Relaxed structures from a DFT study of interstitial H in amorphous In-Ga-Zn oxide (In:Ga:Zn = 2:1:3)

They can include metastable forms and reference structures, such as a clean host or a free molecule. Learned potentials proposed many of the starting structures, and made any amorphous part.

A periodic cell (Ga12HIn24O90Zn36, charge +1), relaxed in r2SCAN:
163
Lattice="12.6329 0 0 0 12.6329 0 0 0 12.6329" pbc="T T T"
In 5.463 2.972 0.03
Ga 8.931 4.499 0.046
Zn 8.541 9.438 0.038
In 6.492 11.993 0.023
Zn 11.037 7.108 0.389
In 1.84 8.461 0.373
O 3.446 2.174 0.548
Ga 0.698 5.081 0.537
Zn 4.213 5.751 0.453
Zn 1.477 1.806 0.608
Zn 11.433 9.913 0.564
O 8.487 11.294 0.594
Zn 10.96 0.351 0.702
O 1.647 10.82 0.675
O 2.245 6.153 0.837
O 12.135 1.873 0.885
O 5.481 7.118 0.872
O 5.667 10.284 1.043
O 6.301 1.067 1.248
O 12.516 8.39 1.2
Zn 3.627 10.838 1.275
O 9.409 3.925 1.735
O 5.109 4.27 1.673
In 7.982 2.28 1.788
O 8.077 8.777 1.9
O 11.159 11.342 1.887
In 8.287 6.746 1.996
O 9.478 0.867 2.051
O 2.969 8.996 2.077
O 0.159 4.417 2.19
O 10.42 6.479 2.212
Zn 0.609 11.655 2.187
Zn 4.588 7.996 2.33
Ga 9.208 11.639 2.311
O 1.475 0.789 2.415
Zn 3.766 2.878 2.376
Ga 6.746 9.86 2.523
Zn 2.231 5.747 2.828
Zn 0.393 2.443 2.853
Zn 11.823 7.715 2.933
O 4.018 11.655 3.035
Zn 5.789 0.183 3.115
O 7.355 11.491 3.131
In 10.93 4.578 3.253
Ga 5.477 5.179 3.27
O 7.248 5.7 3.381
O 4.135 6.438 3.369
O 2.796 4.067 3.512
Zn 1.624 8.978 3.535
O 4.628 1.675 3.609
O 1.009 7.106 3.608
O 5.556 9.076 3.713
O 0.852 10.691 3.841
O 7.77 2.299 3.852
In 2.869 0.601 4.059
In 9.706 1.435 4.12
O 11.514 2.359 4.068
O 10.96 8.856 4.105
O 9.738 11.748 4.152
O 1.588 2.185 4.748
In 4.068 10.359 4.685
In 11.566 10.747 4.699
O 5.58 4.327 4.916
O 9.658 4.306 4.91
In 7.678 4.139 5.05
O 12.067 5.225 5.064
Zn 3.783 7.027 5.161
O 2.79 8.743 5.212
Ga 0.784 6.357 5.31
O 6.067 12.579 5.305
Zn 5.663 2.029 5.372
Ga 2.649 3.693 5.36
O 8.017 9.418 5.357
In 7.897 11.491 5.377
Zn 6.399 8.531 5.5
Zn 9.698 8.567 5.478
O 2.5 5.663 5.769
O 3.216 11.999 5.788
O 9.13 0.722 6.024
In 0.03 1.753 5.958
O 12.194 12.358 6.014
O 3.948 2.587 6.119
O 5.308 7.19 6.322
H 9.949 0.343 6.38
O 5.132 9.885 6.475
In 10.666 4.962 6.643
O 10.827 10.005 6.636
O 7.12 2.574 6.688
Zn 5.517 5.282 6.66
O 10.052 7.067 6.749
O 0.533 7.563 6.651
Zn 1.525 11.881 6.814
O 7.499 5.447 6.926
Ga 2.003 8.643 6.925
O 11.621 3.059 7.06
In 5.179 11.852 7.139
O 1.868 3.794 7.346
Zn 11.511 8.306 7.403
O 1.364 10.171 7.575
Zn 11.242 11.596 7.637
Zn 8.109 0.919 7.706
O 1.462 0.987 7.656
O 7.283 11.722 7.69
Zn 8.398 7.04 7.764
Zn 2.711 5.537 7.895
In 3.237 2.201 7.969
O 3.06 7.715 8.145
In 5.085 8.381 8.157
In 7.479 3.843 8.323
O 9.555 3.968 8.337
O 4.554 4.656 8.254
Zn 0.303 3.791 8.433
O 9.983 0.428 8.489
O 4.797 0.691 8.531
Zn 10.563 2.256 8.496
O 7.171 8.338 8.539
O 11.89 5.411 8.799
O 11.94 8.476 9.294
O 5.01 10.242 9.292
O 12.287 11.774 9.269
O 7.63 1.965 9.406
Zn 0.617 9.971 9.374
In 7.344 10.32 9.422
Zn 0.739 0.854 9.472
O 12.184 2.432 9.69
O 9.286 6.908 9.696
Ga 6.18 0.832 9.753
Zn 10.18 5.182 9.766
O 2.144 5.693 9.827
O 2.705 2.359 9.928
Ga 5.089 5.217 9.924
O 9.386 10.325 9.863
O 6.931 4.994 10.018
O 5.071 7.069 10.046
In 0.23 6.686 10.128
Zn 10.215 8.623 10.215
Zn 3.102 7.516 10.285
O 2.076 10.93 10.336
In 10.447 12.015 10.359
In 7.407 7 10.634
O 6.994 12.063 10.633
Ga 3.828 10.469 10.702
Zn 2.473 4.045 10.825
Zn 8.681 2.189 11.02
O 1.377 8.166 11.004
O 5.35 1.707 11.091
In 3.421 0.995 11.344
O 9.977 3.897 11.271
O 7.169 8.958 11.347
O 1.321 0.691 11.521
O 4.358 4.551 11.509
O 10.155 1.078 11.577
In 11.748 2.746 11.678
Ga 1.002 11.526 11.734
O 3.741 8.936 11.752
O 11.811 11.349 11.913
O 12.11 5.887 12.014
O 4.265 11.795 11.98
O 1.09 3.613 12.129
O 10.244 8.659 12.209
Zn 5.547 8.676 12.381
O 7.613 3.127 12.471
O 8.337 6.211 12.57

A periodic cell (Ga12HIn24O90Zn36, charge +1), relaxed in HSE06:
163
Lattice="12.6329 0 0 0 12.6329 0 0 0 12.6329" pbc="T T T"
In 5.464 2.974 0.032
Zn 8.53 9.43 0.04
In 6.482 12.002 0.023
Ga 8.93 4.49 0.058
Zn 11.058 7.121 0.393
In 1.836 8.452 0.383
O 3.451 2.183 0.547
Ga 0.691 5.065 0.548
Zn 4.209 5.74 0.459
Zn 11.44 9.918 0.536
Zn 1.475 1.796 0.589
O 8.457 11.283 0.603
Zn 10.94 0.346 0.663
O 1.639 10.822 0.678
O 12.13 1.856 0.847
O 2.236 6.126 0.859
O 5.449 7.125 0.876
O 5.662 10.296 1.036
O 12.518 8.399 1.206
O 6.314 1.062 1.26
Zn 3.621 10.827 1.274
O 9.414 3.915 1.736
O 5.115 4.261 1.68
In 7.99 2.276 1.795
O 11.146 11.35 1.848
O 8.055 8.767 1.9
O 9.472 0.859 2.035
In 8.301 6.752 1.995
O 2.958 8.986 2.071
O 0.116 4.389 2.18
O 10.418 6.483 2.209
Zn 0.596 11.655 2.186
Zn 4.582 7.996 2.348
Ga 9.21 11.633 2.294
O 1.459 0.803 2.417
Zn 3.772 2.89 2.39
Ga 6.74 9.87 2.508
Zn 0.345 2.428 2.84
Zn 2.248 5.754 2.845
Zn 11.816 7.721 2.941
O 4.004 11.651 3.039
Zn 5.776 0.181 3.115
O 7.359 11.486 3.137
In 10.916 4.593 3.253
Ga 5.503 5.185 3.263
O 7.264 5.701 3.358
O 4.153 6.43 3.386
O 2.769 4.059 3.525
Zn 1.629 8.978 3.541
O 4.612 1.668 3.621
O 1.006 7.106 3.62
O 5.553 9.101 3.711
O 7.819 2.302 3.849
O 0.823 10.68 3.832
In 2.856 0.601 4.046
In 9.718 1.382 4.101
O 11.491 2.347 4.085
O 10.94 8.863 4.103
O 9.751 11.742 4.13
In 4.068 10.374 4.693
In 11.563 10.733 4.708
O 1.594 2.163 4.778
O 5.614 4.327 4.903
O 9.65 4.388 4.9
In 7.694 4.122 5.051
O 12.066 5.237 5.069
Zn 3.785 7.029 5.175
O 2.801 8.755 5.211
Ga 0.789 6.356 5.318
O 6.076 12.58 5.314
Zn 5.65 2.039 5.385
Ga 2.642 3.686 5.37
O 8.019 9.439 5.394
In 7.894 11.493 5.353
Zn 6.388 8.566 5.5
Zn 9.701 8.576 5.499
O 2.499 5.662 5.775
O 3.213 12.013 5.766
O 9.103 0.689 6.001
In 0.021 1.754 5.955
O 12.198 12.366 5.995
O 3.958 2.62 6.147
O 5.316 7.206 6.328
H 9.91 0.349 6.408
O 5.116 9.905 6.48
In 10.663 4.973 6.632
Zn 5.543 5.295 6.65
O 10.854 9.995 6.636
O 7.132 2.59 6.686
O 0.553 7.566 6.651
O 10.058 7.07 6.769
Zn 1.529 11.885 6.793
O 7.512 5.44 6.932
Ga 2.018 8.648 6.926
O 11.625 3.071 7.046
In 5.199 11.857 7.14
O 1.871 3.786 7.347
Zn 11.531 8.292 7.417
O 1.368 10.175 7.557
Zn 11.243 11.611 7.61
Zn 8.094 0.922 7.695
O 1.458 0.981 7.662
O 7.268 11.731 7.717
Zn 8.397 7.035 7.782
Zn 2.731 5.522 7.9
In 3.216 2.179 7.963
O 3.077 7.739 8.151
In 5.094 8.386 8.166
In 7.495 3.846 8.322
O 9.563 3.976 8.329
O 4.575 4.692 8.252
Zn 0.297 3.802 8.423
O 9.986 0.439 8.454
O 4.801 0.688 8.524
Zn 10.579 2.264 8.488
O 7.168 8.357 8.532
O 11.898 5.417 8.825
O 12.274 11.781 9.249
O 11.954 8.468 9.315
Zn 0.603 9.991 9.344
O 5.009 10.232 9.302
O 7.618 1.965 9.403
In 7.339 10.32 9.427
Zn 0.735 0.846 9.474
O 12.19 2.432 9.691
O 9.277 6.91 9.71
Ga 6.176 0.823 9.754
Zn 10.181 5.184 9.766
O 2.148 5.685 9.821
O 2.751 2.361 9.929
Ga 5.102 5.225 9.922
O 9.376 10.336 9.867
O 6.941 4.998 10.006
In 0.244 6.675 10.147
O 5.085 7.071 10.058
Zn 10.216 8.632 10.218
Zn 3.11 7.514 10.284
O 2.06 10.897 10.34
In 10.449 12.017 10.328
In 7.414 6.988 10.649
O 6.974 12.052 10.641
Ga 3.82 10.47 10.699
Zn 2.485 4.041 10.83
Zn 8.665 2.192 11.025
O 1.392 8.115 11.042
O 5.375 1.683 11.121
O 9.976 3.893 11.283
O 7.167 8.934 11.348
In 3.438 1.007 11.353
O 1.35 0.678 11.505
O 10.148 1.068 11.538
O 4.378 4.549 11.507
In 11.743 2.748 11.666
Ga 1.012 11.522 11.733
O 3.735 8.947 11.753
O 11.822 11.346 11.876
O 12.117 5.885 12.026
O 4.251 11.801 11.967
O 1.081 3.612 12.123
O 10.238 8.658 12.211
Zn 5.537 8.672 12.376
O 7.611 3.121 12.489
O 8.321 6.193 12.584

A periodic cell (Ga12HIn24O90Zn36, charge -1), relaxed in r2SCAN:
163
Lattice="12.6329 0 0 0 12.6329 0 0 0 12.6329" pbc="T T T"
In 6.435 12.029 0.028
Ga 8.918 4.429 0.054
Zn 8.545 9.451 0.065
O 3.464 2.071 0.403
Zn 11.439 9.92 0.41
Zn 1.497 1.759 0.519
Zn 4.252 5.707 0.463
Zn 10.957 7.088 0.452
In 1.76 8.423 0.504
Ga 0.731 5.095 0.569
O 1.614 10.774 0.623
O 8.469 11.289 0.665
Zn 10.821 0.635 0.82
O 12.144 2.012 0.873
O 2.283 6.142 0.875
O 5.502 7.117 0.888
O 5.648 10.302 1.015
Zn 3.585 10.826 1.23
O 6.243 1.068 1.268
O 12.391 8.419 1.29
O 5.235 4.194 1.548
O 11.225 11.507 1.587
O 9.417 3.868 1.752
In 7.914 2.253 1.864
O 8.043 8.739 1.917
In 8.104 6.691 1.99
O 2.97 9 2.108
Zn 0.557 11.648 2.11
Zn 3.918 2.652 2.172
O 9.459 0.904 2.333
O 0.236 4.469 2.258
O 10.299 6.499 2.291
Ga 9.316 11.637 2.293
O 1.448 0.78 2.358
Zn 4.615 8.012 2.359
Ga 6.761 9.917 2.464
Zn 0.345 2.436 2.778
Zn 2.244 5.718 2.898
Zn 11.726 7.727 3.008
O 3.955 11.626 3.014
Zn 5.724 0.107 3.108
O 7.321 11.556 3.096
In 10.909 4.592 3.247
O 3.218 4.051 3.275
Ga 5.244 5.025 3.255
O 7.087 5.575 3.338
O 4.119 6.494 3.394
O 4.604 1.592 3.618
O 0.987 7.111 3.577
Zn 1.628 8.951 3.596
O 5.568 9.186 3.674
O 0.857 10.687 3.761
O 7.545 2.403 3.889
In 2.803 0.557 4.035
O 11.502 2.466 4.042
O 9.796 11.075 3.96
In 9.562 1.839 4.418
O 1.615 2.311 4.591
O 11.359 8.594 4.61
In 4.053 10.34 4.696
In 11.684 10.684 4.825
O 9.554 4.096 4.942
O 5.413 4.383 5.003
O 11.854 5.401 5.027
Ga 2.889 3.652 5.085
In 7.525 4.289 5.078
In 8.008 11.491 5.16
Ga 0.72 6.359 5.268
Zn 3.836 6.936 5.252
O 2.812 8.685 5.273
Zn 5.734 1.915 5.358
O 2.353 5.445 5.373
O 6.064 12.457 5.377
H 5.797 7.102 5.501
Zn 6.375 8.538 5.453
Zn 9.687 8.706 5.539
O 7.975 9.462 5.556
O 3.171 11.96 5.771
O 9.19 0.433 5.861
In 0.097 1.88 5.907
O 12.257 12.48 5.88
O 3.951 2.491 6.058
O 5.1 9.791 6.516
O 7.186 2.565 6.623
In 10.568 5.008 6.646
O 10.755 10.121 6.71
Zn 5.349 5.186 6.802
O 10.008 7.099 6.798
O 0.742 7.336 6.837
Zn 1.447 11.965 6.803
O 11.646 3.163 7.034
O 7.335 5.484 6.976
Ga 2.017 8.715 7.002
O 4.128 6.624 7.178
O 0.994 10.179 7.232
In 5.127 11.797 7.197
Zn 11.601 8.364 7.303
Zn 10.992 11.948 7.392
Zn 8.189 0.958 7.483
O 1.494 1.121 7.548
O 1.953 3.925 7.541
Zn 2.56 5.696 7.846
Zn 8.342 7.077 7.78
In 3.34 2.323 7.991
O 7.045 12.051 8.124
In 4.992 8.357 8.25
O 9.464 4.034 8.286
In 7.336 3.8 8.362
O 5.001 4.077 8.45
O 9.905 0.57 8.508
Zn 10.538 2.365 8.464
Zn 0.314 3.87 8.458
O 4.626 0.627 8.605
O 7.089 8.33 8.572
O 2.913 8.53 8.59
O 11.843 5.424 8.9
O 12.255 11.976 9.019
O 11.973 8.519 9.231
Zn 0.479 10.167 9.167
O 5.092 10.276 9.342
Zn 0.768 0.959 9.391
O 7.632 1.971 9.393
In 7.321 10.313 9.526
Ga 6.289 0.652 9.591
O 12.158 2.487 9.66
O 9.272 6.958 9.706
Zn 10.091 5.202 9.762
O 2.14 5.787 9.805
O 9.38 10.349 9.833
O 2.613 2.351 9.923
Ga 5.149 5.144 9.954
O 5.017 6.981 10.061
O 7.004 5.003 10.152
In 0.174 6.737 10.174
Zn 10.254 8.67 10.174
O 2.061 10.933 10.178
In 10.513 12.03 10.27
Zn 3.024 7.563 10.372
Ga 3.777 10.421 10.628
In 7.416 6.994 10.678
Zn 2.457 4.084 10.758
O 7.108 12.052 10.758
O 5.427 1.544 11.017
Zn 8.686 2.094 10.981
In 3.449 0.92 11.173
O 1.282 8.099 11.201
O 9.954 3.881 11.25
O 7.159 8.937 11.393
O 1.295 0.633 11.489
O 4.334 4.507 11.503
O 11.922 10.953 11.491
O 10.216 1.055 11.592
In 11.773 2.839 11.637
Ga 1.035 11.448 11.64
O 3.71 8.936 11.749
O 4.187 11.738 11.949
O 1.119 3.652 12.114
O 12.066 5.859 12.103
O 10.196 8.612 12.182
Zn 5.502 8.679 12.38
In 5.503 2.915 12.498
O 7.662 3.015 12.488
O 8.342 6.152 12.603

A periodic cell (Ga12HIn24O90Zn36, charge -1), relaxed in HSE06:
163
Lattice="12.6329 0 0 0 12.6329 0 0 0 12.6329" pbc="T T T"
Zn 8.535 9.479 0.042
In 6.425 12.041 0.03
Ga 8.91 4.437 0.062
O 3.486 2.088 0.431
Zn 11.009 7.119 0.426
Zn 11.444 9.936 0.402
Zn 1.502 1.764 0.513
Zn 4.22 5.705 0.475
In 1.757 8.425 0.49
Ga 0.712 5.085 0.567
O 1.611 10.782 0.626
O 8.448 11.307 0.665
Zn 10.821 0.631 0.797
O 12.149 1.995 0.84
O 2.254 6.138 0.874
O 5.45 7.12 0.906
O 5.643 10.312 1.003
Zn 3.58 10.816 1.227
O 6.251 1.075 1.272
O 12.407 8.433 1.275
O 5.212 4.205 1.609
O 11.21 11.509 1.585
O 9.41 3.873 1.75
In 7.925 2.254 1.858
O 8.04 8.774 1.906
In 8.223 6.753 1.982
O 2.946 8.988 2.098
Zn 0.545 11.655 2.112
Zn 3.906 2.718 2.23
O 0.136 4.452 2.214
O 9.457 0.911 2.311
O 10.341 6.501 2.262
Ga 9.312 11.648 2.28
O 1.436 0.797 2.356
Zn 4.581 8.011 2.384
Ga 6.745 9.933 2.454
Zn 0.364 2.461 2.797
Zn 2.251 5.73 2.89
Zn 11.749 7.725 2.996
O 3.949 11.613 3.018
Zn 5.704 0.126 3.107
O 7.299 11.565 3.094
O 2.89 3.954 3.235
In 10.892 4.588 3.24
Ga 5.448 5.154 3.21
O 7.234 5.652 3.343
O 4.137 6.436 3.389
O 4.565 1.591 3.647
O 0.991 7.114 3.583
Zn 1.628 8.962 3.603
O 5.554 9.196 3.662
O 0.824 10.686 3.762
O 7.578 2.412 3.871
In 2.78 0.527 4.008
O 9.788 11.129 3.955
O 11.505 2.437 4.053
In 9.57 1.818 4.389
O 11.301 8.621 4.551
O 1.609 2.202 4.695
In 4.063 10.348 4.711
In 11.653 10.679 4.814
O 9.572 4.085 4.935
O 5.478 4.393 4.895
O 11.844 5.403 5.016
Ga 2.808 3.639 5.066
In 7.56 4.261 5.099
In 7.998 11.51 5.138
Ga 0.714 6.351 5.264
Zn 3.833 6.908 5.255
O 2.83 8.682 5.265
Zn 5.701 1.929 5.367
O 2.338 5.443 5.393
Zn 6.381 8.566 5.439
O 6.06 12.466 5.392
H 5.822 7.11 5.483
O 7.978 9.495 5.539
Zn 9.677 8.698 5.559
O 9.159 0.451 5.841
O 3.169 11.966 5.75
In 0.046 1.835 5.928
O 12.244 12.448 5.897
O 3.989 2.666 6.102
O 5.095 9.799 6.518
O 7.174 2.579 6.62
In 10.567 4.994 6.629
O 10.773 10.089 6.709
Zn 5.327 5.064 6.761
O 9.997 7.076 6.798
O 0.708 7.374 6.793
Zn 1.462 11.959 6.792
O 11.649 3.163 7.036
O 7.327 5.452 6.965
Ga 2.016 8.706 6.986
O 4.182 6.569 7.165
In 5.154 11.787 7.206
Zn 11.596 8.336 7.321
O 1.037 10.181 7.263
Zn 11.006 11.909 7.413
Zn 8.187 0.948 7.482
O 1.489 1.103 7.575
O 1.952 3.925 7.58
Zn 8.323 7.042 7.782
Zn 2.635 5.659 7.892
In 3.308 2.3 7.981
O 7.048 12.044 8.137
In 5.006 8.328 8.239
O 9.469 4.037 8.278
In 7.341 3.797 8.366
O 9.915 0.564 8.493
Zn 10.544 2.363 8.47
Zn 0.303 3.871 8.466
O 5.034 4.071 8.484
O 7.089 8.344 8.546
O 2.934 8.458 8.548
O 4.645 0.635 8.572
O 11.855 5.429 8.923
O 12.243 11.959 9.038
O 11.97 8.506 9.249
Zn 0.484 10.155 9.172
O 5.082 10.256 9.331
Zn 0.763 0.941 9.409
O 7.632 1.968 9.39
In 7.306 10.307 9.525
Ga 6.281 0.658 9.595
O 12.157 2.478 9.674
O 9.263 6.961 9.707
Zn 10.095 5.205 9.758
O 2.163 5.784 9.829
O 2.657 2.351 9.932
O 9.358 10.363 9.867
Ga 5.184 5.14 9.974
O 5.045 6.973 10.066
O 7.037 5.011 10.152
In 0.201 6.732 10.174
Zn 10.246 8.678 10.175
O 2.062 10.91 10.187
In 10.507 12.034 10.269
Zn 3.042 7.57 10.367
Ga 3.787 10.433 10.628
In 7.43 6.99 10.689
Zn 2.481 4.075 10.775
O 7.057 12.031 10.757
O 5.443 1.55 11.036
Zn 8.667 2.111 10.993
In 3.468 0.945 11.204
O 1.297 8.094 11.198
O 9.954 3.886 11.268
O 7.152 8.918 11.388
O 1.33 0.628 11.482
O 4.369 4.505 11.526
O 11.926 10.992 11.504
O 10.192 1.05 11.575
In 11.766 2.84 11.637
Ga 1.048 11.451 11.64
O 3.716 8.947 11.74
O 4.182 11.752 11.94
O 1.112 3.654 12.11
O 12.082 5.871 12.081
O 10.191 8.629 12.189
Zn 5.498 8.667 12.387
In 5.492 2.908 12.534
O 7.643 3.033 12.506
O 8.329 6.154 12.614

A periodic cell (Ga12HIn24O90Zn36, charge -1), relaxed in r2SCAN:
163
Lattice="12.6329 0 0 0 12.6329 0 0 0 12.6329" pbc="T T T"
In 6.43 12.075 0.05
Zn 8.492 9.354 0.097
Ga 8.907 4.522 0.161
Zn 10.468 6.907 0.295
Zn 4.152 5.725 0.409
In 1.873 8.465 0.362
Zn 11.512 9.85 0.383
Zn 1.484 1.793 0.538
O 3.428 2.138 0.471
Ga 0.601 5.164 0.533
O 1.677 10.882 0.625
O 8.417 11.241 0.594
Zn 10.886 0.496 0.706
O 2.195 6.17 0.809
O 5.348 7.137 0.757
O 12.161 1.916 0.87
O 5.617 10.331 1.011
Zn 3.604 10.866 1.248
O 6.304 1.125 1.315
O 0.007 8.566 1.284
O 5.024 4.244 1.601
O 11.209 11.405 1.593
O 9.576 3.801 1.715
In 8.021 2.309 1.893
O 7.995 8.77 1.929
O 9.474 0.836 2.091
O 3.003 9.019 2.062
Zn 0.563 11.648 2.103
O 0.192 4.433 2.197
Ga 9.27 11.588 2.183
Zn 3.736 2.835 2.305
O 10.431 6.45 2.26
Zn 4.622 7.997 2.299
O 1.431 0.803 2.393
Ga 6.698 9.924 2.48
Zn 0.351 2.443 2.838
Zn 2.255 5.736 2.784
Zn 11.845 7.699 2.799
O 3.982 11.674 3.029
Zn 5.717 0.193 3.103
In 8.501 7.119 3.138
O 7.292 11.555 3.121
In 10.963 4.548 3.233
Ga 5.49 5.111 3.205
O 7.317 5.319 3.187
O 4.196 6.429 3.333
Zn 1.582 8.978 3.437
O 2.842 4.069 3.467
O 4.574 1.679 3.618
O 1.034 7.08 3.566
O 5.539 9.122 3.706
O 0.881 10.726 3.777
In 2.791 0.596 4.041
O 7.981 2.287 3.961
O 9.822 11.551 3.958
O 11.4 2.476 4.064
In 9.813 1.165 4.229
O 11.122 8.753 4.175
O 1.54 2.246 4.698
In 4.011 10.373 4.681
In 11.641 10.69 4.719
O 5.517 4.325 4.914
O 9.558 4.831 4.987
H 9.36 5.796 4.974
In 7.612 4.053 5.067
O 12.076 5.181 5.102
Zn 3.773 7.042 5.1
O 2.749 8.738 5.168
In 7.884 11.536 5.23
Ga 2.662 3.722 5.303
Ga 0.768 6.371 5.261
Zn 5.588 1.983 5.41
Zn 9.629 8.548 5.351
O 6.011 12.595 5.389
Zn 6.39 8.589 5.489
O 7.994 9.527 5.549
O 2.495 5.669 5.724
O 3.136 12.018 5.776
O 12.197 12.464 5.861
O 9.18 0.339 6.032
In 0.036 1.859 5.989
O 3.895 2.586 6.121
O 5.285 7.231 6.285
O 5.087 9.934 6.477
Zn 5.481 5.325 6.631
O 0.488 7.543 6.634
O 10.772 10.103 6.582
O 7.122 2.587 6.677
In 10.819 5.106 6.842
O 10.048 7.123 6.768
Zn 1.394 11.925 6.775
O 7.446 5.449 6.933
Ga 1.956 8.647 6.882
O 11.564 3.11 7.085
In 5.043 11.887 7.198
O 1.811 3.83 7.324
Zn 11.483 8.45 7.336
Zn 10.834 11.938 7.335
Zn 8.14 0.989 7.543
O 1.277 10.182 7.464
O 1.412 1.048 7.623
Zn 8.362 7.086 7.749
Zn 2.667 5.574 7.863
In 3.183 2.245 7.977
O 3.021 7.734 8.096
In 5.058 8.394 8.137
O 6.961 12.101 8.141
O 4.515 4.69 8.228
In 7.45 3.87 8.355
O 9.521 4.064 8.362
Zn 10.496 2.349 8.538
Zn 0.325 3.803 8.507
O 7.135 8.386 8.518
O 9.842 0.577 8.571
O 4.569 0.676 8.663
O 11.849 5.415 8.845
O 12.148 11.903 8.969
O 11.919 8.524 9.244
Zn 0.432 10.154 9.241
O 4.978 10.248 9.277
Zn 0.638 0.849 9.421
O 7.587 2.04 9.43
In 7.281 10.327 9.508
Ga 6.255 0.698 9.63
O 9.286 6.947 9.642
O 12.15 2.467 9.697
O 2.045 5.721 9.778
O 9.348 10.353 9.76
O 2.662 2.472 9.926
Zn 10.118 5.206 9.865
Ga 5.045 5.271 9.896
O 6.881 5.046 10.034
O 4.976 7.111 10.008
In 0.149 6.756 10.158
Zn 3.038 7.549 10.236
Zn 10.196 8.683 10.17
O 2.041 10.955 10.191
In 10.452 12.017 10.274
Ga 3.772 10.507 10.649
In 7.474 6.971 10.704
Zn 2.423 4.129 10.842
O 7.03 12.041 10.75
Zn 8.647 2.193 11.039
O 1.362 8.15 11.024
O 5.443 1.603 11.084
In 3.448 1.019 11.182
O 9.929 3.878 11.31
O 7.149 8.932 11.345
O 1.302 0.695 11.435
O 4.329 4.544 11.459
O 11.927 11.037 11.526
O 10.166 1.056 11.569
In 11.72 2.803 11.681
O 3.693 9 11.717
Ga 1.05 11.514 11.659
O 4.197 11.823 11.932
O 1.027 3.698 12.12
O 11.979 5.976 12.053
O 10.204 8.66 12.169
Zn 5.491 8.702 12.321
O 8.584 6.25 12.447
In 5.469 2.95 12.604
O 7.616 3.146 12.559

A periodic cell (Ga12HIn24O90Zn36, charge -1), relaxed in HSE06:
163
Lattice="12.6329 0 0 0 12.6329 0 0 0 12.6329" pbc="T T T"
Zn 8.479 9.336 0.105
In 6.426 12.06 0.064
Ga 8.922 4.499 0.169
Zn 10.495 6.907 0.293
Zn 4.143 5.715 0.411
In 1.855 8.456 0.372
Zn 11.507 9.855 0.373
Zn 1.482 1.781 0.532
O 3.433 2.146 0.473
Ga 0.603 5.154 0.529
O 1.658 10.886 0.634
O 8.392 11.218 0.624
Zn 10.873 0.504 0.689
O 12.159 1.911 0.842
O 2.188 6.155 0.823
O 5.322 7.137 0.767
O 5.609 10.331 1.013
O 6.313 1.112 1.313
O 12.62 8.553 1.276
Zn 3.591 10.85 1.25
O 5.022 4.232 1.597
O 11.19 11.413 1.577
O 9.575 3.787 1.723
In 8.016 2.305 1.895
O 7.936 8.715 1.905
O 9.465 0.84 2.087
O 2.979 9.008 2.06
Zn 0.545 11.643 2.12
O 0.175 4.419 2.185
O 10.439 6.435 2.249
Ga 9.279 11.597 2.181
Zn 3.747 2.837 2.316
Zn 4.606 8 2.311
O 1.425 0.812 2.399
Ga 6.698 9.915 2.473
Zn 0.335 2.438 2.84
Zn 2.256 5.741 2.8
Zn 11.826 7.711 2.815
O 3.972 11.667 3.035
Zn 5.716 0.177 3.11
O 7.31 5.273 3.143
In 8.468 7.07 3.109
O 7.295 11.533 3.133
In 10.963 4.552 3.229
Ga 5.487 5.106 3.199
O 4.204 6.426 3.345
O 2.841 4.068 3.478
Zn 1.575 8.984 3.454
O 4.573 1.666 3.625
O 1.03 7.082 3.575
O 5.532 9.137 3.71
O 0.822 10.711 3.786
O 7.983 2.288 3.949
In 2.79 0.601 4.03
O 9.835 11.568 3.951
O 11.39 2.479 4.062
In 9.809 1.173 4.22
O 11.132 8.738 4.227
O 1.551 2.244 4.712
In 4.017 10.385 4.692
In 11.607 10.671 4.762
O 5.535 4.343 4.912
H 9.347 5.769 4.942
O 9.549 4.81 4.981
In 7.61 4.043 5.055
O 12.051 5.215 5.102
Zn 3.775 7.05 5.112
Zn 9.536 8.364 5.222
O 2.757 8.756 5.17
In 7.918 11.523 5.218
Ga 2.666 3.724 5.313
Ga 0.757 6.387 5.268
Zn 5.589 1.974 5.425
O 6.041 12.588 5.399
Zn 6.396 8.628 5.499
O 8.02 9.536 5.575
O 2.483 5.677 5.722
O 3.139 12.036 5.749
O 12.208 12.493 5.849
O 9.166 0.354 6.006
In 0.046 1.868 5.99
O 3.913 2.611 6.135
O 5.29 7.256 6.292
O 5.073 9.954 6.487
Zn 5.509 5.351 6.63
O 0.492 7.568 6.629
O 10.832 10.162 6.64
O 7.134 2.601 6.674
Zn 1.399 11.934 6.744
In 10.802 5.111 6.832
O 10.04 7.116 6.779
O 7.46 5.445 6.942
Ga 1.96 8.658 6.883
O 11.583 3.131 7.071
In 5.08 11.894 7.194
O 1.83 3.823 7.316
Zn 11.454 8.461 7.312
Zn 10.874 11.975 7.347
Zn 8.144 0.98 7.538
O 1.33 10.205 7.473
O 1.415 1.051 7.618
Zn 8.355 7.099 7.766
Zn 2.689 5.57 7.859
In 3.177 2.222 7.965
O 3.029 7.748 8.091
In 5.058 8.404 8.149
O 4.536 4.727 8.226
O 6.969 12.102 8.167
In 7.466 3.87 8.35
O 9.529 4.064 8.357
Zn 10.529 2.362 8.53
Zn 0.332 3.832 8.489
O 7.128 8.422 8.499
O 9.857 0.597 8.56
O 4.59 0.681 8.63
O 11.845 5.429 8.834
O 12.162 11.931 8.994
O 11.923 8.525 9.242
Zn 0.429 10.17 9.212
O 4.98 10.238 9.3
Zn 0.663 0.867 9.428
O 7.579 2.047 9.43
In 7.275 10.325 9.523
Ga 6.251 0.7 9.635
O 12.171 2.488 9.696
O 9.285 6.953 9.654
O 2.025 5.701 9.758
O 9.332 10.373 9.803
O 2.68 2.451 9.916
Zn 10.125 5.205 9.858
Ga 5.057 5.291 9.894
O 6.892 5.067 10.018
O 4.962 7.121 10.011
In 0.151 6.756 10.145
Zn 3.031 7.546 10.229
Zn 10.205 8.703 10.174
O 2.033 10.931 10.209
In 10.46 12.025 10.261
In 7.512 6.949 10.742
Ga 3.767 10.509 10.659
Zn 2.433 4.115 10.829
O 6.994 12.035 10.766
Zn 8.643 2.194 11.038
O 1.369 8.103 11.05
O 5.434 1.623 11.074
In 3.455 1.029 11.205
O 9.94 3.87 11.314
O 7.144 8.895 11.345
O 1.325 0.684 11.438
O 4.341 4.548 11.449
O 10.163 1.053 11.547
O 11.923 11.054 11.529
In 11.73 2.803 11.669
O 3.676 9.013 11.733
Ga 1.048 11.509 11.661
O 4.189 11.833 11.928
O 11.991 5.965 12.038
O 1.029 3.696 12.111
O 10.196 8.657 12.173
Zn 5.476 8.685 12.315
O 8.604 6.223 12.454
In 5.469 2.951 12.6
O 7.614 3.142 12.57
